Relaxed crystal structures

Tm3Rh8Sb4 (Fm-3m), relaxed in r2SCAN:
{"group": "Fm-3m", "cell": {"a": 12.846}, "sites": [["Tm", "24e", 0.2282, 0, 0], ["Rh", "32f", 0.1648, 0.1648, 0.1648], ["Rh", "32f", 0.3802, 0.3802, 0.3802], ["Sb", "4a", 0, 0, 0], ["Sb", "4b", 0.5, 0.5, 0.5], ["Sb", "24d", 0, 0.25, 0.25]]}

K3TmSb2 (Ibam), relaxed in r2SCAN:
{"group": "Ibam", "cell": {"a": 8.355, "b": 16.26, "c": 7.42}, "sites": [["Tm", "4a", 0, 0, 0.25], ["K", "4b", 0.5, 0, 0.25], ["K", "8j", 0.2961, 0.3127, 0], ["Sb", "8j", 0.1984, 0.1022, 0]]}

Cs3TmSb2 (Ibam), relaxed in r2SCAN:
{"group": "Ibam", "cell": {"a": 9.177, "b": 17.054, "c": 7.712}, "sites": [["Tm", "4a", 0, 0, 0.25], ["Cs", "4b", 0.5, 0, 0.25], ["Cs", "8j", 0.2843, 0.3171, 0], ["Sb", "8j", 0.1817, 0.094, 0]]}

Na3TmSb2 (Ia-3), relaxed in r2SCAN:
{"group": "Ia-3", "cell": {"a": 14.467}, "sites": [["Tm", "16c", 0.1176, 0.1176, 0.1176], ["Na", "48e", 0.146, 0.3777, 0.115], ["Sb", "8a", 0, 0, 0], ["Sb", "24d", 0.2232, 0, 0.25]]}

K3TmSb2 (Ia-3), relaxed in r2SCAN:
{"group": "Ia-3", "cell": {"a": 15.537}, "sites": [["Tm", "16c", 0.1108, 0.1108, 0.1108], ["K", "48e", 0.1623, 0.3757, 0.1032], ["Sb", "8a", 0, 0, 0], ["Sb", "24d", 0.1929, 0, 0.25]]}
